Relaxed surfaces of SmPd2Pb (P63/mmc)

Miller indices refer to the conventional cell with roughly a = 4.7 Å, c = 9.1 Å. A slab's termination, or an adsorbate's site, needn't be the most stable one. Unless it was free, the lattice is the bulk crystal's, which may come from another functional.

A (10-12) slab with C added as an adsorbate (1 C, 24 Pb, 48 Pd and 24 Sm atoms), relaxed in RPBE with the first 60 atoms held:
97
Lattice="9.592 0 0 0 24.661 0 0 0 24.7399" pbc="T T F"
Pd 0 0.863 6.67
Pd 4.796 0.863 6.67
Pd 2.398 2.973 6.839
Pd 7.194 2.973 6.839
Pd 2.398 20.511 7.713
Pd 7.194 20.511 7.713
Sm 0 22.512 7.733
Sm 4.796 22.512 7.733
Pd 2.398 8.241 7.775
Pd 7.194 8.241 7.775
Sm 0 10.216 7.79
Sm 4.796 10.216 7.79
Pb 0 18.991 7.818
Pb 4.796 18.991 7.818
Pb 0 6.727 7.93
Pb 4.796 6.727 7.93
Pb 2.398 0.494 7.997
Pb 7.194 0.494 7.997
Pb 2.398 13.208 8.133
Pb 7.194 13.208 8.133
Pd 2.398 5.245 8.531
Pd 7.194 5.245 8.531
Pd 2.398 17.55 8.528
Pd 7.194 17.55 8.528
Sm 0 3.142 8.576
Sm 4.796 3.142 8.576
Sm 0 15.548 8.664
Sm 4.796 15.548 8.664
Pd 2.398 10.578 9.462
Pd 7.194 10.578 9.462
Pd 2.398 22.708 9.526
Pd 7.194 22.708 9.526
Pd 0 0.184 9.65
Pd 4.796 0.184 9.65
Pd 0 12.573 9.572
Pd 4.796 12.573 9.572
Sm 2.398 19.797 10.513
Sm 7.194 19.797 10.513
Pd 0 5.472 10.58
Pd 4.796 5.472 10.58
Sm 2.398 7.505 10.587
Sm 7.194 7.505 10.587
Pd 0 17.787 10.566
Pd 4.796 17.787 10.566
Pb 2.398 3.936 11.12
Pb 7.194 3.936 11.12
Pb 0 10.084 11.062
Pb 4.796 10.084 11.062
Pb 2.398 16.267 11.12
Pb 7.194 16.267 11.12
Pb 0 22.45 11.177
Pb 4.796 22.45 11.177
Sm 2.398 0.367 11.653
Sm 7.194 0.367 11.653
Pd 0 2.4 11.659
Pd 4.796 2.4 11.659
Sm 2.398 12.736 11.727
Sm 7.194 12.736 11.727
Pd 0 14.746 11.674
Pd 4.796 14.746 11.674
Pd 2.398 9.912 12.527
Pd 4.824 7.678 12.592
Pd 9.565 7.678 12.592
Pd 7.194 9.775 12.718
Pd 0.007 19.959 12.671
Pd 4.789 19.959 12.671
Pd 2.398 21.934 12.777
Pd 7.194 21.929 12.788
Sm 0.007 16.973 13.572
Sm 4.789 16.973 13.572
Pd 2.398 2.609 13.708
Pd 7.194 2.607 13.699
Sm 0.01 4.671 13.663
Sm 4.785 4.671 13.663
Pd 2.398 14.993 13.697
Pd 7.194 14.987 13.699
Pb 2.398 7.268 14.148
Pb 2.398 19.307 14.119
Pb 7.194 19.296 14.095
Pb 7.194 7.305 14.237
Pb 0 1.115 14.305
Pb 4.796 1.115 14.305
Pb 4.83 13.518 14.426
Pb 9.558 13.518 14.426
Sm 0.001 22.314 14.448
Sm 4.795 22.314 14.448
Pd 7.194 11.993 14.519
Pd 2.398 24.272 14.462
Pd 7.194 24.272 14.466
C 2.399 10.198 14.617
Sm 0.032 9.901 14.665
Sm 4.766 9.901 14.665
Pd 2.398 12.21 14.66
Pd 7.193 4.845 15.422
Pd 2.397 4.837 15.464
Pd 0.017 6.868 15.566
Pd 4.78 6.867 15.567

A (10-12) slab with CH3 added as an adsorbate (1 C, 3 H, 24 Pb, 48 Pd and 24 Sm atoms), relaxed in RPBE with the first 60 atoms held:
100
Lattice="9.592 0 0 0 24.661 0 0 0 24.7399" pbc="T T F"
Pd 0 0.863 6.67
Pd 4.796 0.863 6.67
Pd 2.398 2.973 6.839
Pd 7.194 2.973 6.839
Pd 2.398 20.511 7.713
Pd 7.194 20.511 7.713
Sm 0 22.512 7.733
Sm 4.796 22.512 7.733
Pd 2.398 8.241 7.775
Pd 7.194 8.241 7.775
Sm 0 10.216 7.79
Sm 4.796 10.216 7.79
Pb 0 18.991 7.818
Pb 4.796 18.991 7.818
Pb 0 6.727 7.93
Pb 4.796 6.727 7.93
Pb 2.398 0.494 7.997
Pb 7.194 0.494 7.997
Pb 2.398 13.208 8.133
Pb 7.194 13.208 8.133
Pd 2.398 5.245 8.531
Pd 7.194 5.245 8.531
Pd 2.398 17.55 8.528
Pd 7.194 17.55 8.528
Sm 0 3.142 8.576
Sm 4.796 3.142 8.576
Sm 0 15.548 8.664
Sm 4.796 15.548 8.664
Pd 2.398 10.578 9.462
Pd 7.194 10.578 9.462
Pd 2.398 22.708 9.526
Pd 7.194 22.708 9.526
Pd 0 0.184 9.65
Pd 4.796 0.184 9.65
Pd 0 12.573 9.572
Pd 4.796 12.573 9.572
Sm 2.398 19.797 10.513
Sm 7.194 19.797 10.513
Pd 0 5.472 10.58
Pd 4.796 5.472 10.58
Sm 2.398 7.505 10.587
Sm 7.194 7.505 10.587
Pd 0 17.787 10.566
Pd 4.796 17.787 10.566
Pb 2.398 3.936 11.12
Pb 7.194 3.936 11.12
Pb 0 10.084 11.062
Pb 4.796 10.084 11.062
Pb 2.398 16.267 11.12
Pb 7.194 16.267 11.12
Pb 0 22.45 11.177
Pb 4.796 22.45 11.177
Sm 2.398 0.367 11.653
Sm 7.194 0.367 11.653
Pd 0 2.4 11.659
Pd 4.796 2.4 11.659
Sm 2.398 12.736 11.727
Sm 7.194 12.736 11.727
Pd 0 14.746 11.674
Pd 4.796 14.746 11.674
Pd 0 7.689 12.62
Pd 4.796 7.705 12.6
Pd 2.402 9.82 12.725
Pd 7.19 9.82 12.725
Pd 0 19.966 12.671
Pd 4.796 19.966 12.669
Pd 2.398 21.941 12.774
Pd 7.194 21.941 12.774
Sm 4.796 4.692 13.637
Sm 0 16.993 13.569
Sm 4.796 16.991 13.571
Pd 2.386 2.603 13.695
Pd 7.206 2.603 13.695
Sm 0 4.687 13.674
Pd 2.401 15.001 13.701
Pd 7.191 15.001 13.701
Pb 2.399 19.324 14.117
Pb 7.193 19.324 14.117
Pb 2.366 7.3 14.19
Pb 7.226 7.3 14.19
Pb 0 1.124 14.315
Pb 4.796 1.124 14.3
Pb 0 13.578 14.43
Pb 4.796 13.56 14.429
Sm 4.796 10.02 14.502
Pd 2.412 12.06 14.519
Pd 7.18 12.06 14.519
Sm 0 22.318 14.45
Sm 4.796 22.316 14.452
Pd 2.399 24.273 14.465
Pd 7.193 24.273 14.465
Sm 0 10.12 14.635
Pd 2.474 4.848 15.392
Pd 7.118 4.848 15.392
Pd 4.796 6.992 15.506
Pd 0 7.473 15.642
C 0 9.132 17.106
H 0.898 9.789 17.123
H 8.694 9.789 17.123
H 0 8.619 18.078

A (10-12) slab with CH3 added as an adsorbate (1 C, 3 H, 24 Pb, 48 Pd and 24 Sm atoms), relaxed in RPBE with the first 60 atoms held:
100
Lattice="9.592 0 0 0 24.661 0 0 0 24.7399" pbc="T T F"
Pd 0 0.863 6.67
Pd 4.796 0.863 6.67
Pd 2.398 2.973 6.839
Pd 7.194 2.973 6.839
Pd 2.398 20.511 7.713
Pd 7.194 20.511 7.713
Sm 0 22.512 7.733
Sm 4.796 22.512 7.733
Pd 2.398 8.241 7.775
Pd 7.194 8.241 7.775
Sm 0 10.216 7.79
Sm 4.796 10.216 7.79
Pb 0 18.991 7.818
Pb 4.796 18.991 7.818
Pb 0 6.727 7.93
Pb 4.796 6.727 7.93
Pb 2.398 0.494 7.997
Pb 7.194 0.494 7.997
Pb 2.398 13.208 8.133
Pb 7.194 13.208 8.133
Pd 2.398 5.245 8.531
Pd 7.194 5.245 8.531
Pd 2.398 17.55 8.528
Pd 7.194 17.55 8.528
Sm 0 3.142 8.576
Sm 4.796 3.142 8.576
Sm 0 15.548 8.664
Sm 4.796 15.548 8.664
Pd 2.398 10.578 9.462
Pd 7.194 10.578 9.462
Pd 2.398 22.708 9.526
Pd 7.194 22.708 9.526
Pd 0 0.184 9.65
Pd 4.796 0.184 9.65
Pd 0 12.573 9.572
Pd 4.796 12.573 9.572
Sm 2.398 19.797 10.513
Sm 7.194 19.797 10.513
Pd 0 5.472 10.58
Pd 4.796 5.472 10.58
Sm 2.398 7.505 10.587
Sm 7.194 7.505 10.587
Pd 0 17.787 10.566
Pd 4.796 17.787 10.566
Pb 2.398 3.936 11.12
Pb 7.194 3.936 11.12
Pb 0 10.084 11.062
Pb 4.796 10.084 11.062
Pb 2.398 16.267 11.12
Pb 7.194 16.267 11.12
Pb 0 22.45 11.177
Pb 4.796 22.45 11.177
Sm 2.398 0.367 11.653
Sm 7.194 0.367 11.653
Pd 0 2.4 11.659
Pd 4.796 2.4 11.659
Sm 2.398 12.736 11.727
Sm 7.194 12.736 11.727
Pd 0 14.746 11.674
Pd 4.796 14.746 11.674
Pd 0.02 7.693 12.596
Pd 4.776 7.693 12.596
Pd 2.398 9.799 12.727
Pd 7.194 9.825 12.713
Pd 0.008 19.977 12.688
Pd 4.788 19.977 12.688
Pd 2.398 21.908 12.665
Pd 7.194 21.927 12.786
Sm 4.844 16.947 13.585
Sm 9.544 16.947 13.585
Pd 2.398 2.544 13.681
Pd 7.194 2.609 13.696
Sm 0.008 4.703 13.653
Sm 4.788 4.703 13.653
Pd 2.398 14.975 13.706
Pd 7.194 14.955 13.713
Pb 2.398 19.149 13.968
Pb 7.194 19.337 14.095
Pb 7.194 7.33 14.174
Pb 0.011 1.098 14.258
Pb 4.785 1.098 14.258
Pb 2.398 7.354 14.28
Pb 0.008 13.517 14.424
Pb 4.788 13.517 14.424
Sm 4.798 10.002 14.519
Sm 9.59 10.002 14.519
Pd 2.398 12.002 14.53
Pd 7.194 12.013 14.53
Sm 0.109 22.329 14.501
Sm 4.687 22.329 14.501
Pd 7.194 24.249 14.45
Pd 2.398 24.198 14.709
Pd 2.398 4.844 15.381
Pd 7.194 4.889 15.397
Pd 4.824 6.995 15.566
Pd 9.564 6.995 15.566
H 2.398 21.549 16.125
C 2.398 22.643 16.342
H 1.535 22.82 17.017
H 3.261 22.82 17.017

A (10-12) slab (24 Pb, 48 Pd and 24 Sm atoms), relaxed in RPBE with the first 60 atoms held:
96
Lattice="9.592 0 0 0 24.661 0 0 0 24.7399" pbc="T T F"
Pd 0 0.863 6.67
Pd 4.796 0.863 6.67
Pd 2.398 2.973 6.839
Pd 7.194 2.973 6.839
Pd 2.398 20.511 7.713
Pd 7.194 20.511 7.713
Sm 0 22.512 7.733
Sm 4.796 22.512 7.733
Pd 2.398 8.241 7.775
Pd 7.194 8.241 7.775
Sm 0 10.216 7.79
Sm 4.796 10.216 7.79
Pb 0 18.991 7.818
Pb 4.796 18.991 7.818
Pb 0 6.727 7.93
Pb 4.796 6.727 7.93
Pb 2.398 0.494 7.997
Pb 7.194 0.494 7.997
Pb 2.398 13.208 8.133
Pb 7.194 13.208 8.133
Pd 2.398 5.245 8.531
Pd 7.194 5.245 8.531
Pd 2.398 17.55 8.528
Pd 7.194 17.55 8.528
Sm 0 3.142 8.576
Sm 4.796 3.142 8.576
Sm 0 15.548 8.664
Sm 4.796 15.548 8.664
Pd 2.398 10.578 9.462
Pd 7.194 10.578 9.462
Pd 2.398 22.708 9.526
Pd 7.194 22.708 9.526
Pd 0 0.184 9.65
Pd 4.796 0.184 9.65
Pd 0 12.573 9.572
Pd 4.796 12.573 9.572
Sm 2.398 19.797 10.513
Sm 7.194 19.797 10.513
Pd 0 5.472 10.58
Pd 4.796 5.472 10.58
Sm 2.398 7.505 10.587
Sm 7.194 7.505 10.587
Pd 0 17.787 10.566
Pd 4.796 17.787 10.566
Pb 2.398 3.936 11.12
Pb 7.194 3.936 11.12
Pb 0 10.084 11.062
Pb 4.796 10.084 11.062
Pb 2.398 16.267 11.12
Pb 7.194 16.267 11.12
Pb 0 22.45 11.177
Pb 4.796 22.45 11.177
Sm 2.398 0.367 11.653
Sm 7.194 0.367 11.653
Pd 0 2.4 11.659
Pd 4.796 2.4 11.659
Sm 2.398 12.736 11.727
Sm 7.194 12.736 11.727
Pd 0 14.746 11.674
Pd 4.796 14.746 11.674
Pd 0.003 7.695 12.588
Pd 4.793 7.696 12.588
Pd 2.399 9.816 12.721
Pd 7.193 9.819 12.719
Pd 0 19.963 12.669
Pd 4.796 19.963 12.669
Pd 2.398 21.937 12.782
Pd 7.194 21.938 12.781
Sm 0 16.977 13.575
Sm 4.796 16.977 13.575
Pd 2.397 2.627 13.702
Pd 7.195 2.627 13.702
Sm 0.001 4.709 13.664
Sm 4.795 4.708 13.659
Pd 2.398 14.977 13.705
Pd 7.194 14.977 13.705
Pb 2.398 19.306 14.103
Pb 7.194 19.307 14.103
Pb 2.399 7.346 14.219
Pb 7.194 7.339 14.202
Pb 0 1.134 14.305
Pb 4.796 1.134 14.305
Pb 0 13.523 14.413
Pb 4.796 13.521 14.41
Sm 0 22.324 14.447
Sm 4.796 22.324 14.447
Sm -0.001 10.006 14.519
Sm 4.797 10.004 14.52
Pd 2.398 12.014 14.529
Pd 7.194 12.014 14.53
Pd 2.398 24.282 14.464
Pd 7.194 24.283 14.464
Pd 2.4 4.889 15.413
Pd 7.19 4.89 15.412
Pd 4.8 7.001 15.564
Pd 9.588 7.018 15.565
